Relaxed surfaces of Mn2SiOs3 (Cmcm)

Miller indices refer to the conventional cell with roughly a = 4.2 Å, b = 12.6 Å, c = 5.9 Å. A slab's termination, or an adsorbate's site, needn't be the most stable one. Unless it was free, the lattice is the bulk crystal's, which may come from another functional.

A (010) slab (8 Mn, 12 Os and 4 Si atoms, net moment 23 μB), relaxed in r2SCAN:
24
Lattice="4.1973 0 0 0 5.9321 0 0 0 24.9425" pbc="T T F"
Mn 2.099 1.483 7.025
Si 2.099 4.449 7.22
Os 0 3.072 7.343
Os 0 5.826 7.343
Os 2.099 0.02 9.31
Mn 0 1.483 9.275
Os 2.099 2.946 9.31
Mn 0 4.449 9.391
Si 2.099 1.483 11.404
Mn 2.099 4.449 11.357
Os 0 0.035 11.471
Os 0 2.931 11.471
Os 2.099 3.001 13.472
Si 0 4.449 13.538
Os 2.099 5.897 13.472
Mn 0 1.483 13.586
Mn 2.099 1.483 15.551
Os 0 2.986 15.632
Os 0 5.912 15.632
Mn 2.099 4.449 15.668
Os 2.099 0.106 17.599
Os 2.099 2.86 17.599
Si 0 1.483 17.722
Mn 0 4.449 17.918

A (010) slab with N added as an adsorbate (16 Mn, 1 N, 24 Os and 8 Si atoms, net moment 46.8 μB), relaxed in r2SCAN with the first 24 atoms held:
49
Lattice="4.1973 5.9321 0 -4.1973 5.9321 0 0 0 24.9425" pbc="T T F"
Mn -2.099 7.415 5.775
Mn 2.099 7.415 5.775
Si -2.099 4.449 5.97
Si 2.099 4.449 5.97
Os 0 3.072 6.093
Os 0 5.826 6.093
Os 0 9.004 6.093
Os 0 11.759 6.093
Mn 0 1.483 8.025
Mn 0 7.415 8.025
Mn 0 4.449 8.141
Os -2.099 5.953 8.06
Os 2.099 5.953 8.06
Os -2.099 8.878 8.06
Os 2.099 8.878 8.06
Mn 0 10.381 8.141
Mn -2.099 4.449 10.107
Mn 2.099 4.449 10.107
Os 0 0.035 10.221
Os 0 2.931 10.221
Os 0 5.967 10.221
Si -2.099 7.415 10.154
Si 2.099 7.415 10.154
Os 0 8.863 10.221
Os -2.099 3.002 12.235
Os 2.099 3.001 12.207
Os -2.099 5.896 12.235
Os 2.099 5.898 12.207
Mn 0 1.483 12.332
Si 0.001 4.449 12.286
Mn 0 7.415 12.332
Si -0.001 10.381 12.286
Mn -2.099 7.448 14.296
Mn 2.099 7.382 14.296
Os -0.018 2.989 14.376
Mn -2.099 4.449 14.441
Mn 2.099 4.449 14.382
Os -4.18 5.91 14.376
Os -0.018 5.91 14.376
Os 0.018 8.921 14.376
Os 2.099 5.944 16.335
Os -2.099 8.887 16.335
Si 0 1.484 16.417
Os -2.099 6.152 16.424
Si 0 7.416 16.417
Os 2.099 8.68 16.424
Mn -0.009 4.45 16.749
Mn 0.009 10.382 16.749
N -2.099 4.449 17.292

A (010) slab with O added as an adsorbate (16 Mn, 1 O, 24 Os and 8 Si atoms, net moment 46.6 μB), relaxed in r2SCAN with the first 24 atoms held:
49
Lattice="4.1973 5.9321 0 -4.1973 5.9321 0 0 0 24.9425" pbc="T T F"
Mn -2.099 7.415 5.775
Mn 2.099 7.415 5.775
Si -2.099 4.449 5.97
Si 2.099 4.449 5.97
Os 0 3.072 6.093
Os 0 5.826 6.093
Os 0 9.004 6.093
Os 0 11.759 6.093
Mn 0 1.483 8.025
Mn 0 7.415 8.025
Mn 0 4.449 8.141
Os -2.099 5.953 8.06
Os 2.099 5.953 8.06
Os -2.099 8.878 8.06
Os 2.099 8.878 8.06
Mn 0 10.381 8.141
Mn -2.099 4.449 10.107
Mn 2.099 4.449 10.107
Os 0 0.035 10.221
Os 0 2.931 10.221
Os 0 5.967 10.221
Si -2.099 7.415 10.154
Si 2.099 7.415 10.154
Os 0 8.863 10.221
Os -2.099 3.003 12.218
Os 2.099 3.004 12.223
Os -2.099 5.895 12.218
Os 2.099 5.895 12.223
Mn 0 1.483 12.333
Si 0.004 4.449 12.294
Mn 0 7.415 12.333
Si -0.003 10.381 12.292
Mn -2.099 7.417 14.287
Mn 2.098 7.414 14.287
Os -0.009 2.979 14.389
Mn -2.092 4.449 14.394
Mn 2.097 4.449 14.435
Os -0.009 5.919 14.389
Os 0.008 8.922 14.382
Os 0.008 11.841 14.382
Os 2.127 6.102 16.346
Os -2.071 8.728 16.346
Os -2.061 2.921 16.41
Os -2.061 5.977 16.41
Si 0.013 1.512 16.468
Si 0.013 7.387 16.468
Mn 0.119 4.449 16.69
Mn -0.054 10.381 16.695
O -2.606 4.449 17.667

A (010) slab with O added as an adsorbate (16 Mn, 1 O, 24 Os and 8 Si atoms, net moment 45.7 μB), relaxed in r2SCAN with the first 24 atoms held:
49
Lattice="4.1973 5.9321 0 -4.1973 5.9321 0 0 0 24.9425" pbc="T T F"
Mn -2.099 7.415 5.775
Mn 2.099 7.415 5.775
Si -2.099 4.449 5.97
Si 2.099 4.449 5.97
Os 0 3.072 6.093
Os 0 5.826 6.093
Os 0 9.004 6.093
Os 0 11.759 6.093
Mn 0 1.483 8.025
Mn 0 7.415 8.025
Mn 0 4.449 8.141
Os -2.099 5.953 8.06
Os 2.099 5.953 8.06
Os -2.099 8.878 8.06
Os 2.099 8.878 8.06
Mn 0 10.381 8.141
Mn -2.099 4.449 10.107
Mn 2.099 4.449 10.107
Os 0 0.035 10.221
Os 0 2.931 10.221
Os 0 5.967 10.221
Si -2.099 7.415 10.154
Si 2.099 7.415 10.154
Os 0 8.863 10.221
Os -2.099 3.003 12.228
Os 2.099 3.005 12.207
Os -2.099 5.895 12.228
Os 2.099 5.893 12.207
Mn 0 1.483 12.338
Si 0 4.449 12.293
Mn 0 7.415 12.338
Si 0 10.381 12.293
Mn -2.099 7.442 14.282
Mn 2.099 7.387 14.282
Os -0.014 2.988 14.386
Mn -2.099 4.449 14.433
Mn 2.099 4.449 14.402
Os -0.014 5.91 14.386
Os 0.014 8.92 14.386
Os 0.014 11.842 14.386
Os 2.099 5.991 16.333
Os -2.099 8.84 16.333
Os -2.099 6.169 16.387
Os 2.099 8.66 16.387
Si 0.001 1.483 16.453
Si -0.001 7.415 16.453
Mn -0.051 4.449 16.764
Mn 0.051 10.381 16.764
O -2.099 4.448 17.489

A (010) slab (16 Mn, 24 Os and 8 Si atoms, net moment 45.7 μB), relaxed in r2SCAN with the first 24 atoms held:
48
Lattice="4.1973 5.9321 0 -4.1973 5.9321 0 0 0 24.9425" pbc="T T F"
Mn -2.099 7.415 5.775
Mn 2.099 7.415 5.775
Si -2.099 4.449 5.97
Si 2.099 4.449 5.97
Os 0 3.072 6.093
Os 0 5.826 6.093
Os 0 9.004 6.093
Os 0 11.759 6.093
Mn 0 1.483 8.025
Mn 0 7.415 8.025
Mn 0 4.449 8.141
Os -2.099 5.953 8.06
Os 2.099 5.953 8.06
Os -2.099 8.878 8.06
Os 2.099 8.878 8.06
Mn 0 10.381 8.141
Mn -2.099 4.449 10.107
Mn 2.099 4.449 10.107
Os 0 0.035 10.221
Os 0 2.931 10.221
Os 0 5.967 10.221
Si -2.099 7.415 10.154
Si 2.099 7.415 10.154
Os 0 8.863 10.221
Os -2.094 3.001 12.222
Os 2.103 3.002 12.223
Os -2.094 5.897 12.222
Os 2.103 5.896 12.223
Mn 0.005 1.483 12.337
Si 0.006 4.449 12.29
Mn 0.005 7.415 12.337
Si 0.004 10.381 12.29
Mn -2.089 7.416 14.302
Mn 2.108 7.415 14.302
Os 0.01 2.987 14.385
Mn -2.089 4.449 14.416
Mn 2.108 4.449 14.42
Os 0.01 5.911 14.385
Os 0.01 8.92 14.384
Os 0.01 11.843 14.384
Os -2.085 6.032 16.349
Os 2.112 8.798 16.349
Os 2.113 6.038 16.351
Os -2.084 8.793 16.351
Si 0.015 1.484 16.475
Si 0.015 7.415 16.475
Mn 0.016 4.449 16.667
Mn 0.013 10.381 16.669

A (100) slab (20 Mn, 30 Os and 10 Si atoms, net moment 60.5 μB), relaxed in r2SCAN:
60
Lattice="5.9321 0 0 0 12.609 0 0 0 22.7745" pbc="T T F"
Mn 1.483 0.074 7.018
Mn 1.483 4.188 7.022
Mn 4.449 8.421 7.022
Mn 4.449 12.535 7.018
Si 4.449 4.281 7.203
Si 1.483 8.328 7.203
Os 3.058 2.161 7.333
Os 5.84 2.161 7.333
Os 0 6.304 7.276
Os 2.966 6.304 7.276
Os 0.092 10.448 7.333
Os 2.874 10.448 7.333
Si 1.483 2.083 9.243
Si 4.449 10.526 9.243
Os 0 0 9.283
Os 2.966 0 9.283
Mn 4.449 2.087 9.34
Os 2.976 4.191 9.33
Os 5.922 4.191 9.33
Mn 1.483 6.292 9.269
Mn 4.449 6.317 9.269
Os 0.01 8.418 9.33
Os 2.956 8.418 9.33
Mn 1.483 10.522 9.34
Mn 4.449 0.032 11.387
Os 0.052 2.124 11.387
Os 2.914 2.124 11.387
Mn 1.483 4.234 11.387
Si 4.449 4.214 11.387
Os 0 6.304 11.387
Os 2.966 6.304 11.387
Si 1.483 8.395 11.387
Mn 4.449 8.375 11.387
Os 3.018 10.485 11.387
Os 5.88 10.485 11.387
Mn 1.483 12.577 11.387
Mn 4.449 2.087 13.435
Os 2.976 4.191 13.444
Os 5.922 4.191 13.444
Os 0.01 8.418 13.444
Os 2.956 8.418 13.444
Mn 1.483 10.522 13.435
Os 0 0 13.492
Os 2.966 0 13.492
Si 1.483 2.083 13.531
Mn 1.483 6.292 13.505
Mn 4.449 6.317 13.505
Si 4.449 10.526 13.531
Os 3.058 2.161 15.441
Os 5.84 2.161 15.441
Os 0.092 10.448 15.441
Os 2.874 10.448 15.441
Os 0 6.304 15.499
Os 2.966 6.304 15.499
Si 4.449 4.281 15.571
Si 1.483 8.328 15.571
Mn 1.483 0.074 15.757
Mn 1.483 4.188 15.753
Mn 4.449 8.421 15.753
Mn 4.449 12.535 15.757

A (132) slab (20 Mn, 30 Os and 10 Si atoms, net moment 57.6 μB), relaxed in r2SCAN:
60
Lattice="8.9098 0 0 2.9781 8.3948 0 0 0 22.8301" pbc="T T F"
Mn 8.96 1.011 7.05
Mn 2.964 1.07 7.044
Mn 5.985 5.247 7.063
Mn 2.986 5.3 7.067
Si 5.941 1.098 7.237
Si 8.889 5.206 7.229
Os 7.443 3.123 7.301
Os 10.264 7.357 7.331
Os 4.481 3.15 7.371
Os 1.487 3.191 7.359
Os 4.563 7.349 7.384
Os 7.498 7.359 7.38
Os 7.431 1.044 9.323
Os 1.501 1.051 9.348
Os 4.431 1.055 9.317
Mn 5.971 3.15 9.329
Mn 8.899 3.126 9.299
Si 2.978 3.164 9.323
Os 4.46 5.245 9.296
Os 10.371 5.235 9.344
Os 7.459 5.258 9.349
Mn 2.963 7.336 9.267
Si 5.98 7.331 9.347
Mn 8.926 7.357 9.363
Mn 5.921 1.038 11.407
Mn 2.995 1.071 11.431
Si 8.909 1.05 11.399
Os 1.475 3.159 11.373
Os 4.461 3.152 11.415
Mn 5.927 5.234 11.399
Mn 3.001 5.266 11.423
Si 8.922 5.254 11.431
Os 7.418 7.318 11.446
Os 10.405 7.35 11.415
Os 4.482 7.381 11.384
Os 7.447 3.145 11.458
Os 1.463 1.046 13.482
Os 4.462 1.06 13.534
Os 7.461 1.07 13.486
Si 5.944 3.14 13.507
Mn 2.951 3.155 13.501
Mn 8.933 3.179 13.531
Os 4.491 5.25 13.513
Os 7.421 5.253 13.483
Os 10.401 5.26 13.507
Mn 2.974 7.342 13.467
Si 5.92 7.368 13.483
Mn 8.937 7.363 13.563
Os 4.402 7.34 15.45
Os 7.337 7.35 15.447
Os 7.435 3.114 15.471
Os 1.479 3.182 15.529
Os 4.441 3.155 15.459
Os 10.545 7.342 15.499
Si 8.943 1.098 15.601
Si 2.981 5.207 15.593
Mn 5.936 1.004 15.763
Mn 2.937 1.058 15.767
Mn 5.958 5.234 15.787
Mn 8.872 5.294 15.78

A (021) slab (12 Mn, 18 Os and 6 Si atoms, net moment 33.8 μB), relaxed in r2SCAN with the first 14 atoms held:
36
Lattice="4.1973 0 0 -2.0986 8.6566 0 0 0 27.0034" pbc="T T F"
Os 2.099 3.054 11.173
Si 2.099 0.503 11.51
Os 0 6.624 11.86
Si 0 4.089 12.209
Os 0 1.537 12.546
Mn 2.099 7.625 12.954
Os 2.099 5.06 13.304
Mn 2.099 2.533 13.672
Os 2.099 0 14.02
Mn 0 6.123 14.367
Os 0 3.597 14.735
Mn 0 1.031 15.086
Os 2.099 7.12 15.493
Si 2.099 4.568 15.831
Si 0 4.99 7.409
Os 0 2.411 7.701
Si 2.099 8.576 8.02
Os 2.099 6.091 8.316
Mn 2.099 3.575 8.455
Os 2.099 1.053 9.034
Mn 0 7.2 9.124
Os 0 4.581 9.776
Mn 0 2.063 10.068
Os 2.099 8.173 10.464
Mn 2.099 5.631 10.762
Os 2.099 2.049 16.17
Si 0 8.185 16.405
Os 0 5.611 16.832
Mn 0 3.051 17.248
Os 0 0.485 17.612
Mn 2.099 6.545 18.101
Os 2.099 4.084 18.323
Os 0 7.738 18.713
Mn 2.099 1.555 18.815
Mn 0 5.304 19.531
Os 0 2.78 19.558
